Relaxed structures: P6/mmm TaB2(10-12) on Pmn21 AgCd2GaS4(100)

5 cells of TaB2(10-12) on 2 of AgCd2GaS4(100), with [4-2-2-3] along [010]; the film is strained by −1.2% and −4.6% in the plane and +1.7% along its normal. The learned potential PET-MAD placed the film on the substrate, for up to three pairs of terminations. DFT then relaxed up to 6 Å on each side of the interface, with the rest of the substrate held and the rest of the film rigid, and the same atoms of each slab alone.

The interface (12 Ag, 80 B, 24 Cd, 12 Ga, 48 S and 40 Ta atoms), relaxed in r2SCAN+rVV10:
216
Lattice="0 6.9023 0 -13.2182 0 0 0 0 48" pbc="T T F"
S -10.958 1.436 6.502
S -4.349 1.436 6.502
S -7.308 5.937 6.598
S -0.699 5.937 6.598
Ga -12.935 0.88 7.229
Ga -6.326 0.88 7.229
Ag -9.69 6.31 7.211
Ag -3.08 6.31 7.211
Cd -13.187 4.655 8.631
Cd -6.578 4.655 8.631
Cd -9.919 2.227 8.654
S -7.355 2.232 8.681
Cd -3.31 2.227 8.654
S -0.746 2.232 8.681
S -10.646 4.667 8.885
S -4.037 4.667 8.885
S -10.635 0.946 10.751
S -4.026 0.946 10.751
Ag -13.172 1.029 10.843
Ag -6.563 1.029 10.843
S -7.619 5.622 10.754
S -1.01 5.622 10.754
Ga -9.899 5.684 10.778
Ga -3.289 5.684 10.778
S -10.651 4.667 12.669
S -4.042 4.667 12.669
Cd -9.883 2.244 12.784
Cd -3.274 2.244 12.784
Cd -13.188 4.659 12.829
Cd -6.579 4.659 12.829
S -7.346 2.236 12.944
S -0.737 2.236 12.944
Ga -13.207 1.214 14.841
S -10.932 1.226 14.841
Ga -6.598 1.214 14.841
S -4.323 1.226 14.841
Ag -9.906 5.79 14.841
Ag -3.297 5.79 14.841
S -7.371 5.974 14.841
S -0.762 5.974 14.841
S -7.346 2.236 16.737
S -0.737 2.236 16.737
Cd -9.883 2.244 16.897
Cd -3.274 2.244 16.897
Cd -13.188 4.659 16.852
Cd -6.579 4.659 16.852
S -10.651 4.667 17.012
S -4.042 4.667 17.012
S -10.676 0.928 18.908
S -4.067 0.928 18.908
Ag -13.21 1.112 18.908
Ag -6.601 1.112 18.908
Ga -9.902 5.688 18.908
S -7.627 5.676 18.908
Ga -3.293 5.688 18.908
S -1.018 5.676 18.908
S -10.651 4.667 20.804
S -4.042 4.667 20.804
Cd -9.883 2.244 20.92
Cd -3.274 2.244 20.92
Cd -13.188 4.659 20.964
Cd -6.579 4.659 20.964
S -7.346 2.236 21.08
S -0.737 2.236 21.08
Ga -13.207 1.214 22.976
S -10.932 1.226 22.976
Ga -6.598 1.214 22.976
S -4.323 1.226 22.976
Ag -9.906 5.79 22.976
Ag -3.297 5.79 22.976
S -7.371 5.974 22.976
S -0.762 5.974 22.976
S -0.875 2.226 24.807
S -7.297 2.285 24.869
Cd -9.816 2.472 24.867
Cd -0.037 4.599 24.98
Cd -6.509 4.721 24.972
S -3.989 4.475 25.135
S -10.751 4.804 25.098
Cd -3.406 1.998 25.22
Ag -13.013 1.007 26.716
S -10.549 1.284 26.936
S -7.682 5.716 26.936
Ga -9.937 5.985 26.87
Ga -3.205 5.442 27.025
S -0.973 5.699 27.03
S -4.162 0.585 27.248
Ag -6.857 1.257 27.21
Cd -6.956 3.673 28.596
S -3.553 3.896 28.837
S -10.849 5.202 28.793
S -0.612 2.233 28.884
Cd -10.512 2.539 29.27
Cd -0.254 4.867 29.298
Cd -5.211 6.801 29.427
S -8.179 0.638 29.737
Ta -2.245 2.748 30.741
Ta -12.843 1.348 30.895
Ta -4.907 4.115 30.851
Ta -7.529 5.478 30.922
Ta -10.228 6.78 30.866
B -3.284 0.689 31.273
B -5.889 2.088 31.302
B -8.569 3.459 31.255
B -0.64 6.205 31.273
B -11.228 4.8 31.409
B -1.662 0.613 31.582
B -4.257 2.022 31.602
B -6.926 3.371 31.62
B -9.576 4.754 31.656
B -12.226 6.148 31.665
Ta -7.903 1.344 32.163
Ta -5.239 0.006 32.287
Ta -10.544 2.733 32.271
Ta -13.202 4.116 32.307
Ta -2.623 5.513 32.316
B -0.981 2 32.642
B -11.538 0.613 32.705
B -3.617 3.4 32.653
B -6.263 4.77 32.698
B -8.911 6.135 32.689
B -9.893 0.611 33.147
B -1.983 3.369 33.12
B -7.262 6.137 33.147
B -12.555 1.985 33.152
B -4.627 4.753 33.155
Ta -2.975 1.312 33.642
Ta -5.618 2.676 33.644
Ta -8.257 4.049 33.64
Ta -0.333 6.819 33.647
Ta -10.896 5.443 33.694
B -6.631 0.587 34.1
B -9.249 1.952 34.094
B -11.91 3.322 34.129
B -1.345 4.712 34.117
B -3.985 6.101 34.118
B -4.988 0.555 34.602
B -7.625 1.93 34.612
B -10.268 3.3 34.609
B -12.924 4.689 34.599
B -2.346 6.066 34.602
Ta -11.269 1.216 35.076
Ta -0.708 2.599 35.056
Ta -3.356 3.982 35.066
Ta -5.996 5.369 35.076
Ta -8.634 6.734 35.057
B -1.707 0.499 35.555
B -4.353 1.879 35.556
B -6.994 3.258 35.557
B -9.638 4.626 35.566
B -12.289 6.012 35.572
B -0.076 0.466 36.032
B -2.716 1.843 36.038
B -5.364 3.221 36.046
B -8.003 4.597 36.041
B -10.65 5.982 36.041
Ta -6.357 1.123 36.53
Ta -9 2.503 36.53
Ta -11.644 3.883 36.53
Ta -1.069 5.264 36.53
Ta -3.713 6.644 36.53
B -10.018 0.396 36.988
B -12.662 1.776 36.988
B -2.087 3.157 36.988
B -4.731 4.537 36.988
B -7.375 5.918 36.988
B -8.378 0.366 37.46
B -11.021 1.746 37.46
B -0.447 3.127 37.46
B -3.09 4.507 37.46
B -5.734 5.888 37.46
Ta -1.45 1.038 37.967
Ta -4.093 2.418 37.967
Ta -6.737 3.799 37.967
Ta -9.381 5.179 37.967
Ta -12.024 6.56 37.967
B -5.101 0.318 38.406
B -7.745 1.699 38.406
B -10.389 3.079 38.406
B -13.032 4.46 38.406
B -2.458 5.84 38.406
B -3.452 0.311 38.881
B -6.096 1.691 38.881
B -8.739 3.072 38.881
B -11.383 4.452 38.881
B -0.808 5.833 38.881
Ta -9.768 0.943 39.326
Ta -12.412 2.324 39.326
Ta -1.837 3.704 39.326
Ta -4.481 5.085 39.326
Ta -7.125 6.465 39.326
B -0.174 0.259 39.973
B -2.818 1.639 39.973
B -5.462 3.02 39.973
B -8.105 4.401 39.973
B -10.749 5.781 39.973
B -11.757 0.212 40.46
B -1.182 1.592 40.46
B -3.826 2.973 40.46
B -6.469 4.353 40.46
B -9.113 5.734 40.46
Ta -4.859 0.825 40.69
Ta -7.503 2.206 40.69
Ta -10.147 3.586 40.69
Ta -12.79 4.967 40.69
Ta -2.216 6.347 40.69
B -8.494 0.197 41.306
B -11.138 1.578 41.306
B -0.563 2.958 41.306
B -3.207 4.338 41.306
B -5.851 5.719 41.306
B -6.826 0.212 41.568
B -9.47 1.593 41.568
B -12.114 2.973 41.568
B -1.539 4.354 41.568
B -4.183 5.734 41.568

The strained slab of P6/mmm TaB2(10-12) alone (80 B and 40 Ta atoms), relaxed in r2SCAN+rVV10:
120
Lattice="0 6.9023 0 -13.2182 0 0 0 0 24" pbc="T T F"
B -1.758 0.415 6.668
Ta -12.884 1.285 6.723
B -4.402 1.796 6.668
Ta -2.31 2.665 6.723
B -7.045 3.176 6.668
Ta -4.953 4.046 6.723
B -9.689 4.556 6.668
Ta -7.597 5.426 6.723
B -12.333 5.937 6.668
Ta -10.241 6.807 6.723
B -3.334 0.605 6.978
B -5.978 1.986 6.978
B -8.622 3.366 6.978
B -11.265 4.746 6.978
B -0.691 6.127 6.978
Ta -7.936 1.349 7.956
Ta -10.579 2.73 7.956
Ta -0.005 4.11 7.956
Ta -2.648 5.491 7.956
Ta -5.292 6.871 7.956
B -11.587 0.614 8.458
B -1.012 1.994 8.458
B -3.656 3.375 8.458
B -6.299 4.755 8.458
B -8.943 6.136 8.458
B -9.939 0.606 8.898
B -12.582 1.987 8.898
B -2.008 3.367 8.898
B -4.652 4.748 8.898
B -7.295 6.128 8.898
Ta -3.012 1.281 9.383
Ta -5.656 2.662 9.383
Ta -8.299 4.042 9.383
Ta -10.943 5.422 9.383
Ta -0.368 6.803 9.383
B -6.658 0.568 9.838
B -9.302 1.948 9.838
B -11.945 3.329 9.838
B -1.371 4.709 9.838
B -4.014 6.09 9.838
B -5.019 0.54 10.309
B -7.663 1.921 10.309
B -10.306 3.301 10.309
B -12.95 4.681 10.309
B -2.376 6.062 10.309
Ta -11.315 1.21 10.79
Ta -0.741 2.59 10.79
Ta -3.384 3.971 10.79
Ta -6.028 5.351 10.79
Ta -8.672 6.732 10.79
B -1.739 0.487 11.263
B -4.383 1.868 11.263
B -7.026 3.248 11.263
B -9.67 4.628 11.263
B -12.313 6.009 11.263
B -0.111 0.45 11.764
B -2.754 1.83 11.764
B -5.398 3.211 11.764
B -8.042 4.591 11.764
B -10.685 5.971 11.764
Ta -6.389 1.116 12.254
Ta -9.032 2.497 12.254
Ta -11.676 3.877 12.254
Ta -1.101 5.258 12.254
Ta -3.745 6.638 12.254
B -10.05 0.39 12.711
B -12.694 1.77 12.711
B -2.119 3.151 12.711
B -4.763 4.531 12.711
B -7.407 5.911 12.711
B -8.41 0.36 13.183
B -11.053 1.74 13.183
B -0.479 3.121 13.183
B -3.123 4.501 13.183
B -5.766 5.881 13.183
Ta -1.482 1.032 13.691
Ta -4.126 2.412 13.691
Ta -6.769 3.793 13.691
Ta -9.413 5.173 13.691
Ta -12.057 6.554 13.691
B -5.133 0.312 14.13
B -7.777 1.692 14.13
B -10.421 3.073 14.13
B -13.064 4.453 14.13
B -2.49 5.834 14.13
B -3.484 0.305 14.604
B -6.128 1.685 14.604
B -8.772 3.066 14.604
B -11.415 4.446 14.604
B -0.841 5.827 14.604
Ta -9.8 0.937 15.049
Ta -12.444 2.317 15.049
Ta -1.869 3.698 15.049
Ta -4.513 5.078 15.049
Ta -7.157 6.459 15.049
B -0.206 0.253 15.696
B -2.85 1.633 15.696
B -5.494 3.014 15.696
B -8.137 4.394 15.696
B -10.781 5.775 15.696
B -11.789 0.205 16.184
B -1.214 1.586 16.184
B -3.858 2.966 16.184
B -6.501 4.347 16.184
B -9.145 5.727 16.184
Ta -4.891 0.819 16.414
Ta -7.535 2.2 16.414
Ta -10.179 3.58 16.414
Ta -12.822 4.96 16.414
Ta -2.248 6.341 16.414
B -8.526 0.191 17.03
B -11.17 1.571 17.03
B -0.595 2.952 17.03
B -3.239 4.332 17.03
B -5.883 5.713 17.03
B -6.859 0.206 17.291
B -9.502 1.587 17.291
B -12.146 2.967 17.291
B -1.571 4.348 17.291
B -4.215 5.728 17.291

The interface (12 Ag, 80 B, 24 Cd, 12 Ga, 48 S and 40 Ta atoms), relaxed in r2SCAN+rVV10:
216
Lattice="0 6.9023 0 -13.2182 0 0 0 0 50.4" pbc="T T F"
S -10.534 4.896 7.645
S -3.925 4.896 7.645
S -7.278 2.275 8.204
S -0.669 2.275 8.204
Cd -12.758 4.504 8.5
Cd -6.149 4.504 8.5
Cd -9.682 2.828 8.574
Cd -3.073 2.828 8.574
Ag -9.985 5.634 9.99
Ag -3.375 5.634 9.99
Ga -13.174 1.249 10.086
S -10.877 1.209 10.083
Ga -6.564 1.249 10.086
S -4.267 1.209 10.083
S -7.381 6.006 10.097
S -0.772 6.006 10.097
S -7.326 2.262 12.001
S -0.717 2.262 12.001
Cd -13.184 4.694 12.104
Cd -6.575 4.694 12.104
Cd -9.868 2.215 12.162
Cd -3.259 2.215 12.162
S -10.637 4.654 12.26
S -4.028 4.654 12.26
S -10.676 0.928 14.162
S -4.067 0.928 14.162
Ag -13.21 1.112 14.162
Ag -6.601 1.112 14.162
Ga -9.902 5.688 14.162
S -7.627 5.676 14.162
Ga -3.293 5.688 14.162
S -1.018 5.676 14.162
S -10.651 4.667 16.058
S -4.042 4.667 16.058
Cd -9.883 2.244 16.173
Cd -3.274 2.244 16.173
Cd -13.188 4.659 16.218
Cd -6.579 4.659 16.218
S -7.346 2.236 16.333
S -0.737 2.236 16.333
Ga -13.207 1.214 18.229
S -10.932 1.226 18.229
Ga -6.598 1.214 18.229
S -4.323 1.226 18.229
Ag -9.906 5.79 18.229
Ag -3.297 5.79 18.229
S -7.371 5.974 18.229
S -0.762 5.974 18.229
S -7.346 2.236 20.125
S -0.737 2.236 20.125
Cd -13.188 4.659 20.241
Cd -6.579 4.659 20.241
Cd -9.883 2.244 20.285
Cd -3.274 2.244 20.285
S -10.651 4.667 20.401
S -4.042 4.667 20.401
S -10.676 0.928 22.297
S -4.067 0.928 22.297
Ag -13.21 1.112 22.297
Ag -6.601 1.112 22.297
Ga -9.902 5.688 22.297
S -7.627 5.676 22.297
Ga -3.293 5.688 22.297
S -1.018 5.676 22.297
S -10.651 4.667 24.193
S -4.042 4.667 24.193
Cd -9.883 2.244 24.308
Cd -3.274 2.244 24.308
Cd -13.188 4.659 24.353
Cd -6.579 4.659 24.353
S -7.346 2.236 24.468
S -0.737 2.236 24.468
Ag -9.712 6.039 26.109
Ga -13.153 1.182 26.312
S -4.301 1.177 26.333
Ga -6.576 1.275 26.388
S -10.891 1.396 26.43
Ag -3.335 5.734 26.421
S -7.227 6 26.426
S -0.788 5.955 26.352
S -0.739 2.086 28.221
S -7.287 2.532 28.172
Cd -9.791 2.862 28.24
Cd -0.035 4.539 28.296
S -10.792 5.163 28.266
Cd -3.283 2.031 28.452
Cd -6.173 4.836 28.488
S -3.679 4.518 28.821
S -4.65 0.6 30.111
S -7.629 6.137 30.138
Ag -13.009 0.836 30.153
S -10.407 1.518 30.315
Ga -10.452 6.009 30.385
Ag -7.033 2.074 30.714
S -0.133 4.592 30.904
Ga -3.358 3.715 30.973
Ta -6.041 6.625 32.04
Ta -3.423 1.141 32.12
Ta -11.319 3.911 32.137
Ta -0.81 2.567 32.168
Ta -8.64 5.256 32.184
B -10.303 1.817 32.302
B -12.954 0.529 32.453
B -7.653 3.225 32.528
B -4.988 4.614 32.476
B -2.412 6.03 32.59
B -1.384 0.429 32.819
B -9.297 3.139 32.829
B -11.931 1.826 32.917
B -6.619 4.53 32.864
B -4.034 5.964 32.923
Ta -0.396 5.314 33.43
Ta -8.333 1.144 33.547
Ta -10.969 6.683 33.527
Ta -5.681 2.52 33.551
Ta -3.038 3.953 33.57
B -4.685 0.426 33.922
B -12.601 3.178 33.922
B -9.97 4.535 33.929
B -7.314 5.932 33.925
B -2.035 1.812 33.957
B -6.323 0.399 34.383
B -3.672 1.793 34.408
B -1.028 3.173 34.401
B -11.613 4.549 34.399
B -8.963 5.912 34.406
Ta -0.032 1.083 34.866
Ta -10.614 2.477 34.941
Ta -7.97 3.839 34.894
Ta -5.312 5.228 34.883
Ta -2.673 6.628 34.908
B -12.258 5.891 35.339
B -9.608 0.362 35.357
B -6.954 1.739 35.364
B -4.311 3.13 35.382
B -1.661 4.525 35.361
B -8.59 1.713 35.849
B -11.244 0.332 35.852
B -5.953 3.097 35.853
B -3.304 4.489 35.865
B -0.666 5.869 35.852
Ta -4.938 1.015 36.311
Ta -2.291 2.405 36.321
Ta -12.878 3.774 36.304
Ta -10.239 5.154 36.302
Ta -7.594 6.53 36.313
B -1.293 0.292 36.808
B -11.872 1.657 36.808
B -9.222 3.041 36.812
B -6.59 4.426 36.802
B -3.942 5.812 36.807
B -2.928 0.252 37.294
B -0.286 1.629 37.282
B -10.861 3.014 37.272
B -8.219 4.394 37.277
B -5.58 5.772 37.284
Ta -9.867 0.909 37.78
Ta -7.223 2.29 37.78
Ta -4.58 3.671 37.78
Ta -1.936 5.051 37.78
Ta -12.511 6.431 37.78
B -6.205 0.183 38.238
B -3.562 1.563 38.238
B -0.918 2.944 38.238
B -11.493 4.324 38.238
B -8.849 5.705 38.238
B -7.846 0.153 38.709
B -5.202 1.533 38.709
B -2.559 2.914 38.709
B -13.133 4.294 38.709
B -10.49 5.675 38.709
Ta -1.556 0.825 39.217
Ta -12.13 2.206 39.217
Ta -9.487 3.586 39.217
Ta -6.843 4.966 39.217
Ta -4.199 6.347 39.217
B -11.123 0.105 39.656
B -8.479 1.486 39.656
B -5.835 2.866 39.656
B -3.192 4.247 39.656
B -0.548 5.627 39.656
B -12.772 0.098 40.13
B -10.128 1.478 40.13
B -7.484 2.859 40.13
B -4.841 4.239 40.13
B -2.197 5.62 40.13
Ta -6.456 0.73 40.575
Ta -3.812 2.111 40.575
Ta -1.168 3.491 40.575
Ta -11.743 4.872 40.575
Ta -9.099 6.252 40.575
B -2.831 0.046 41.222
B -0.188 1.427 41.222
B -10.762 2.807 41.222
B -8.118 4.188 41.222
B -5.475 5.568 41.222
B -1.823 1.379 41.71
B -12.398 2.76 41.71
B -9.754 4.14 41.71
B -7.111 5.521 41.71
B -4.467 6.901 41.71
Ta -11.364 0.612 41.94
Ta -8.721 1.993 41.94
Ta -6.077 3.373 41.94
Ta -3.433 4.754 41.94
Ta -0.79 6.134 41.94
B -5.086 1.365 42.556
B -2.442 2.745 42.556
B -13.017 4.126 42.556
B -10.373 5.506 42.556
B -7.73 6.886 42.556
B -9.397 -0.001 42.817
B -6.754 1.38 42.817
B -4.11 2.76 42.817
B -1.466 4.141 42.817
B -12.041 5.521 42.817

The interface (12 Ag, 80 B, 24 Cd, 12 Ga, 48 S and 40 Ta atoms), relaxed in r2SCAN+rVV10:
216
Lattice="0 6.9023 0 -13.2182 0 0 0 0 48" pbc="T T F"
S -10.534 4.896 6.541
S -3.925 4.896 6.541
S -7.278 2.275 7.1
S -0.669 2.275 7.1
Cd -12.758 4.504 7.396
Cd -6.149 4.504 7.396
Cd -9.682 2.828 7.469
Cd -3.073 2.828 7.469
Ag -9.985 5.634 8.886
Ag -3.375 5.634 8.886
Ga -13.174 1.249 8.982
S -10.877 1.209 8.978
Ga -6.564 1.249 8.982
S -4.267 1.209 8.978
S -7.381 6.006 8.992
S -0.772 6.006 8.992
S -7.326 2.262 10.896
S -0.717 2.262 10.896
Cd -13.184 4.694 11
Cd -6.575 4.694 11
Cd -9.868 2.215 11.058
Cd -3.259 2.215 11.058
S -10.637 4.654 11.156
S -4.028 4.654 11.156
S -10.676 0.928 13.057
S -4.067 0.928 13.057
Ag -13.21 1.112 13.057
Ag -6.601 1.112 13.057
Ga -9.902 5.688 13.057
S -7.627 5.676 13.057
Ga -3.293 5.688 13.057
S -1.018 5.676 13.057
S -10.651 4.667 14.954
S -4.042 4.667 14.954
Cd -9.883 2.244 15.069
Cd -3.274 2.244 15.069
Cd -13.188 4.659 15.114
Cd -6.579 4.659 15.114
S -7.346 2.236 15.229
S -0.737 2.236 15.229
Ga -13.207 1.214 17.125
S -10.932 1.226 17.125
Ga -6.598 1.214 17.125
S -4.323 1.226 17.125
Ag -9.906 5.79 17.125
Ag -3.297 5.79 17.125
S -7.371 5.974 17.125
S -0.762 5.974 17.125
S -7.346 2.236 19.021
S -0.737 2.236 19.021
Cd -13.188 4.659 19.137
Cd -6.579 4.659 19.137
Cd -9.883 2.244 19.181
Cd -3.274 2.244 19.181
S -10.651 4.667 19.297
S -4.042 4.667 19.297
S -10.676 0.928 21.193
S -4.067 0.928 21.193
Ag -13.21 1.112 21.193
Ag -6.601 1.112 21.193
Ga -9.902 5.688 21.193
S -7.627 5.676 21.193
Ga -3.293 5.688 21.193
S -1.018 5.676 21.193
S -10.651 4.667 23.089
S -4.042 4.667 23.089
Cd -9.883 2.244 23.204
Cd -3.274 2.244 23.204
Cd -13.188 4.659 23.249
Cd -6.579 4.659 23.249
S -7.346 2.236 23.364
S -0.737 2.236 23.364
Ag -3.228 5.972 25.098
Ag -9.863 5.835 25.177
S -0.723 6.051 25.227
S -10.901 1.22 25.276
Ga -6.574 1.204 25.263
Ga -13.161 1.28 25.258
S -4.308 1.333 25.307
S -7.346 5.957 25.274
S -0.669 2.482 27.063
S -4.158 4.679 27.076
S -7.391 2.094 27.207
Cd -12.914 4.87 27.179
S -10.379 4.506 27.327
Cd -6.679 4.528 27.258
Cd -3.17 2.384 27.374
Cd -9.918 2.006 27.475
S -1.127 6.228 28.828
Ga -3.406 5.74 28.898
S -10.757 0.326 29.312
S -4.029 1.038 29.256
Ag -12.733 2.752 29.278
Ag -6.502 1.404 29.508
Ga -10.764 4.806 29.587
S -7.226 5.302 29.696
B -11.843 1.126 30.727
B -6.481 3.842 30.698
B -1.218 6.683 30.682
B -9.187 2.57 30.886
B -3.894 5.246 30.853
B -10.124 1.165 31.088
B -7.551 2.56 31.129
B -4.879 3.912 31.179
B -2.266 5.338 31.271
B -12.839 6.76 31.328
Ta -3.248 0.509 31.696
Ta -11.176 3.28 31.682
Ta -0.614 1.87 31.798
Ta -8.537 4.647 31.768
Ta -5.901 6.019 31.781
B -6.9 1.238 32.059
B -4.27 2.618 32.114
B -1.615 3.989 32.054
B -12.19 5.374 32.074
B -9.539 6.775 32.142
B -2.625 2.661 32.524
B -5.271 1.283 32.567
B -13.192 4.036 32.553
B -10.551 5.418 32.572
B -7.91 6.817 32.576
Ta -11.534 0.598 33.079
Ta -6.274 3.368 33.134
Ta -3.613 4.745 33.12
Ta -0.98 6.104 33.087
Ta -8.901 1.997 33.166
B -2.003 1.322 33.559
B -12.563 2.706 33.557
B -9.931 4.093 33.577
B -7.274 5.481 33.569
B -4.619 6.859 33.566
B -0.346 1.346 34.047
B -10.916 2.721 34.051
B -8.284 4.112 34.063
B -5.626 5.486 34.063
B -2.989 6.869 34.067
Ta -9.281 6.2 34.549
Ta -6.624 0.67 34.57
Ta -3.994 2.053 34.56
Ta -1.339 3.432 34.561
Ta -11.919 4.817 34.566
B -12.925 0.016 34.997
B -10.284 1.399 35.037
B -7.64 2.776 35.024
B -4.992 4.155 35.019
B -2.35 5.534 35.012
B -11.285 0.034 35.499
B -8.64 1.414 35.518
B -5.999 2.797 35.505
B -3.354 4.172 35.515
B -0.711 5.556 35.496
Ta -12.307 2.127 35.949
Ta -9.655 3.516 35.944
Ta -7.004 4.894 35.941
Ta -4.36 6.272 35.933
Ta -1.714 0.752 35.954
B -8 0.095 36.466
B -5.357 1.476 36.466
B -2.713 2.856 36.466
B -0.07 4.237 36.466
B -10.644 5.617 36.466
B -6.367 0.138 36.945
B -3.724 1.519 36.945
B -1.08 2.899 36.945
B -11.655 4.28 36.945
B -9.011 5.66 36.945
Ta -10.018 0.852 37.435
Ta -7.374 2.233 37.435
Ta -4.731 3.613 37.435
Ta -2.087 4.994 37.435
Ta -12.661 6.374 37.435
B -3.098 0.192 37.879
B -0.454 1.573 37.879
B -11.028 2.953 37.879
B -8.385 4.334 37.879
B -5.741 5.714 37.879
B -1.454 0.215 38.351
B -12.029 1.596 38.351
B -9.385 2.976 38.351
B -6.741 4.357 38.351
B -4.098 5.737 38.351
Ta -5.108 0.931 38.828
Ta -2.465 2.311 38.828
Ta -13.039 3.692 38.828
Ta -10.396 5.072 38.828
Ta -7.752 6.452 38.828
B -11.396 0.256 39.312
B -8.753 1.636 39.312
B -6.109 3.017 39.312
B -3.465 4.397 39.312
B -0.822 5.778 39.312
B -9.749 0.256 39.784
B -7.105 1.637 39.784
B -4.461 3.017 39.784
B -1.818 4.397 39.784
B -12.392 5.778 39.784
Ta -0.193 1.024 40.197
Ta -10.768 2.404 40.197
Ta -8.124 3.785 40.197
Ta -5.48 5.165 40.197
Ta -2.837 6.546 40.197
B -6.449 0.262 40.971
B -3.805 1.642 40.971
B -1.161 3.022 40.971
B -11.736 4.403 40.971
B -9.092 5.783 40.971
B -4.809 0.324 41.174
B -2.165 1.704 41.174
B -12.74 3.084 41.174
B -10.096 4.465 41.174
B -7.452 5.845 41.174
Ta -8.507 1.049 41.528
Ta -5.863 2.429 41.528
Ta -3.219 3.81 41.528
Ta -0.576 5.19 41.528
Ta -11.15 6.571 41.528

The strained slab of P6/mmm TaB2(10-12) alone (80 B and 40 Ta atoms), relaxed in r2SCAN+rVV10:
120
Lattice="0 6.9023 0 -13.2182 0 0 0 0 24" pbc="T T F"
B -11.861 1.245 6.649
B -9.217 2.625 6.649
B -6.573 4.005 6.649
B -3.93 5.386 6.649
B -1.286 6.766 6.649
B -10.194 1.24 6.914
B -7.551 2.621 6.914
B -4.907 4.001 6.914
B -2.264 5.382 6.914
B -12.838 6.762 6.914
Ta -3.264 0.505 7.533
Ta -0.621 1.886 7.533
Ta -11.195 3.266 7.533
Ta -8.552 4.647 7.533
Ta -5.908 6.027 7.533
B -6.933 1.271 7.795
B -4.289 2.651 7.795
B -1.645 4.032 7.795
B -12.22 5.412 7.795
B -9.576 6.793 7.795
B -5.297 1.316 8.291
B -2.653 2.697 8.291
B -0.01 4.077 8.291
B -10.584 5.458 8.291
B -7.941 6.838 8.291
Ta -11.57 0.608 8.918
Ta -8.926 1.988 8.918
Ta -6.282 3.369 8.918
Ta -3.639 4.75 8.918
Ta -0.995 6.13 8.918
B -2.021 1.36 9.33
B -12.595 2.74 9.33
B -9.952 4.121 9.33
B -7.308 5.501 9.33
B -4.665 6.882 9.33
B -0.37 1.364 9.804
B -10.945 2.744 9.804
B -8.301 4.125 9.804
B -5.658 5.505 9.804
B -3.014 6.886 9.804
Ta -6.657 0.69 10.32
Ta -4.013 2.071 10.32
Ta -1.369 3.451 10.32
Ta -11.944 4.832 10.32
Ta -9.3 6.212 10.32
B -12.95 0.036 10.789
B -10.307 1.417 10.789
B -7.663 2.797 10.789
B -5.02 4.177 10.789
B -2.376 5.558 10.789
B -11.311 0.053 11.271
B -8.667 1.434 11.271
B -6.024 2.814 11.271
B -3.38 4.195 11.271
B -0.736 5.575 11.271
Ta -1.746 0.766 11.702
Ta -12.321 2.146 11.702
Ta -9.677 3.527 11.702
Ta -7.034 4.907 11.702
Ta -4.39 6.288 11.702
B -8.026 0.109 12.225
B -5.382 1.489 12.225
B -2.739 2.87 12.225
B -0.095 4.25 12.225
B -10.669 5.631 12.225
B -6.393 0.152 12.704
B -3.749 1.532 12.704
B -1.106 2.913 12.704
B -11.68 4.293 12.704
B -9.037 5.674 12.704
Ta -10.043 0.866 13.195
Ta -7.399 2.246 13.195
Ta -4.756 3.627 13.195
Ta -2.112 5.007 13.195
Ta -12.687 6.388 13.195
B -3.123 0.206 13.638
B -0.479 1.586 13.638
B -11.054 2.967 13.638
B -8.41 4.347 13.638
B -5.767 5.728 13.638
B -1.479 0.229 14.111
B -12.054 1.609 14.111
B -9.41 2.99 14.111
B -6.767 4.37 14.111
B -4.123 5.751 14.111
Ta -5.134 0.944 14.587
Ta -2.49 2.325 14.587
Ta -13.064 3.705 14.587
Ta -10.421 5.085 14.587
Ta -7.777 6.466 14.587
B -11.422 0.269 15.072
B -8.778 1.65 15.072
B -6.134 3.03 15.072
B -3.491 4.411 15.072
B -0.847 5.791 15.072
B -9.774 0.27 15.543
B -7.13 1.65 15.543
B -4.487 3.03 15.543
B -1.843 4.411 15.543
B -12.418 5.791 15.543
Ta -0.218 1.037 15.957
Ta -10.793 2.418 15.957
Ta -8.149 3.798 15.957
Ta -5.506 5.179 15.957
Ta -2.862 6.559 15.957
B -6.474 0.275 16.73
B -3.83 1.655 16.73
B -1.187 3.036 16.73
B -11.761 4.416 16.73
B -9.118 5.797 16.73
B -4.834 0.337 16.934
B -2.19 1.718 16.934
B -12.765 3.098 16.934
B -10.121 4.478 16.934
B -7.478 5.859 16.934
Ta -8.532 1.062 17.287
Ta -5.888 2.443 17.287
Ta -3.245 3.823 17.287
Ta -0.601 5.204 17.287
Ta -11.176 6.584 17.287
